Relaxed surfaces of KBaNbBiO6 (F-43m)

Miller indices refer to the conventional cell with roughly a = 8.5 Å. A slab's termination, or an adsorbate's site, needn't be the most stable one. Unless it was free, the lattice is the bulk crystal's, which may come from another functional.

A (111) slab (6 Ba, 6 Bi, 6 K, 6 Nb and 36 O atoms), relaxed in r2SCAN with the first 22 atoms held:
60
Lattice="5.9429 0 0 0 10.2935 0 0 0 30.3571" pbc="T T F"
Bi 0 0 12.752
Bi 2.971 5.147 12.752
O 1.568 0.905 14.032
O 4.375 0.905 14.032
O 2.971 3.337 14.032
Ba 0 3.431 13.965
O 1.404 6.052 14.032
O 4.539 6.052 14.032
O 0 8.483 14.032
Ba 2.971 8.578 13.965
Nb 2.971 1.716 15.179
Nb 0 6.862 15.179
O 2.971 0.095 16.325
O 1.568 2.526 16.325
O 4.375 2.526 16.325
O 0 5.241 16.325
O 1.404 7.673 16.325
O 4.539 7.673 16.325
K 0 0 16.392
K 2.971 5.147 16.392
Bi 0 3.431 17.605
Bi 2.971 8.578 17.605
Bi 0 6.76 8.018
O 2.971 9.926 8.873
O 0 5.06 9.147
O 1.554 7.46 9.124
O 4.389 7.46 9.124
Ba 0 0.239 9.187
O 1.382 2.614 9.33
O 4.561 2.614 9.33
Ba 2.971 4.87 9.352
Nb 2.971 8.653 10.133
Nb 0 3.344 10.286
O 1.553 9.397 11.202
O 4.39 9.397 11.202
K 2.971 1.699 11.437
K 0 6.875 11.546
O 0 1.912 11.606
O 1.469 4.335 11.59
O 4.474 4.335 11.59
O 2.971 6.887 11.651
O 2.971 6.849 18.731
Ba 0 6.905 18.7
O 1.449 9.413 18.712
O 4.494 9.413 18.712
O 0 1.686 18.763
O 1.527 4.373 18.792
O 4.416 4.373 18.792
Ba 2.971 1.669 18.983
Nb 2.971 5.079 20.025
Nb 0 0.049 20.086
O 1.394 0.762 20.977
O 4.549 0.762 20.977
O 2.971 3.616 21.024
O 1.509 6.057 21.065
O 4.434 6.057 21.065
O 0 8.534 21.058
K 2.971 8.817 21.064
K 0 3.157 21.26
Bi 0 6.85 22.202

A (111) slab (3 Ba, 3 Bi, 3 K, 3 Nb and 18 O atoms), relaxed in r2SCAN with the first 10 atoms held:
30
Lattice="5.9429 0 0 -2.9715 5.1467 0 0 0 29.144" pbc="T T F"
O 1.568 0.905 12.819
O 4.375 0.905 12.819
O 2.971 3.337 12.819
Ba 0 3.431 12.752
Nb 2.971 1.716 13.965
O 2.971 0.095 15.112
O 1.568 2.526 15.112
O 4.375 2.526 15.112
K 0 0 15.179
Bi 0 3.431 16.392
Ba 0 0 8.034
O -1.397 2.625 8.142
O 1.397 2.625 8.142
O 0 5.044 8.142
Nb 0 3.431 9.031
K 2.971 1.716 10.186
O 0 1.734 10.469
O -1.47 4.28 10.469
O 1.47 4.28 10.469
Bi 0 0 11.582
Ba 2.971 1.716 17.623
O 0 1.594 17.898
O -1.591 4.35 17.898
O 1.591 4.35 17.898
Nb 0 0 18.937
K 0 3.431 19.926
O 1.484 0.857 20.155
O 4.459 0.857 20.155
O 2.971 3.433 20.155
Bi 2.971 1.716 21.267

A (311) slab (5 Ba, 5 Bi, 5 K, 5 Nb and 30 O atoms), relaxed in r2SCAN with the first 16 atoms held:
50
Lattice="5.9429 0 0 -2.9715 9.8552 0 0 0 28.4704" pbc="T T F"
Bi 2.971 8.063 12.3
O 0 4.529 12.828
K 2.971 4.48 12.933
O -1.404 9.481 12.968
O 1.404 9.481 12.968
Nb 2.971 0.896 13.567
O 1.568 2.166 14.165
O 4.375 2.166 14.165
Ba 0 7.167 14.2
O 2.971 7.118 14.305
Bi 0 3.584 14.834
O 2.971 0.049 15.363
K 0 0 15.467
O 1.568 5.002 15.502
O 4.375 5.002 15.502
Nb 2.971 6.272 16.101
O 3.192 8.589 7.522
Nb 5.843 0.046 8.707
O 4.197 0.865 8.733
Ba 3.02 6.369 9.111
O 1.211 1.253 9.298
O 0.133 6.337 9.259
Bi 2.945 2.662 9.693
O 2.763 8.8 10.222
O 4.602 4.128 10.407
K -0.04 8.915 10.441
O 1.5 4.167 10.479
Nb 0.043 5.434 10.838
O -1.484 6.689 11.514
O 3.016 1.766 11.649
O 1.387 6.702 11.732
Ba 0.003 2.003 11.75
O -0.003 2.691 16.624
O 1.559 7.607 16.593
O -1.496 7.545 16.66
Ba 2.958 2.706 16.772
Bi 0.048 9.008 17.32
O 4.449 0.619 17.746
O 1.379 0.411 17.799
O 2.89 5.439 17.911
K 0.029 5.465 18.121
Nb 0.02 1.775 18.691
O 1.465 2.884 18.983
O 4.536 3.105 19.094
Ba 3.157 8.115 19.205
O 0.158 8.231 19.154
Bi 3.188 4.532 19.943
O -0.037 0.764 20.197
K 3.012 0.862 20.329
O -1.604 6.117 20.3

A (110) slab (4 Ba, 4 Bi, 4 K, 4 Nb and 24 O atoms), relaxed in r2SCAN with the first 16 atoms held:
40
Lattice="5.9429 0 0 0 8.4046 0 0 0 27.522" pbc="T T F"
Bi 2.971 0 12.275
K 0 2.101 12.275
O 2.971 2.217 12.275
Nb 2.971 4.202 12.275
O 2.971 6.188 12.275
Ba 0 6.303 12.275
O 1.568 4.202 13.679
O 4.375 4.202 13.679
O 1.404 0 13.843
O 4.539 0 13.843
Nb 0 0 15.247
O 0 1.985 15.247
Ba 2.971 2.101 15.247
Bi 0 4.202 15.247
K 2.971 6.303 15.247
O 0 6.419 15.247
O 1.455 0.021 8.11
O 4.487 0.021 8.11
K 2.971 6.508 9.238
Nb 0 8.366 9.172
Ba 2.971 1.745 9.263
Bi 0 4.183 9.407
O 0 1.968 9.556
O 0 6.417 9.638
O 1.56 4.205 10.834
O 4.383 4.205 10.834
O 1.483 0.013 10.933
O 4.46 0.013 10.933
O 1.488 4.215 16.59
O 4.455 4.215 16.59
O 1.411 0.003 16.688
O 4.532 0.003 16.688
O 2.971 2.215 17.884
O 2.971 6.17 17.966
Bi 2.971 8.386 18.115
K 0 2.306 18.284
Nb 2.971 4.163 18.35
Ba 0 5.947 18.259
O 1.516 4.223 19.412
O 4.427 4.223 19.412

A (100) slab (3 Ba, 3 Bi, 3 K, 3 Nb and 18 O atoms), relaxed in r2SCAN with the first 10 atoms held:
30
Lattice="5.9429 0 0 0 5.9429 0 0 0 26.4216" pbc="T T F"
Bi 0 0 12.102
O 1.568 1.568 12.102
O 4.375 1.568 12.102
Nb 2.971 2.971 12.102
O 1.568 4.375 12.102
O 4.375 4.375 12.102
O 2.971 2.971 14.088
Ba 2.971 0 14.203
K 0 2.971 14.203
O 0 0 14.319
Bi 2.971 2.971 7.801
O 1.349 1.392 8.021
O 4.594 1.392 8.021
O 1.349 4.551 8.021
O 4.594 4.551 8.021
Nb 0 0 8.132
K 2.971 0 9.88
Ba 0 2.971 9.875
O 0 0 10.009
O 2.971 2.971 10.076
Nb 0 0 16.328
O 1.416 1.437 16.275
O 4.527 1.437 16.275
Bi 2.971 2.971 16.284
O 1.416 4.506 16.275
O 4.527 4.506 16.275
O 0 0 18.217
Ba 0 2.971 18.173
K 2.971 0 18.262
O 2.971 2.971 18.351
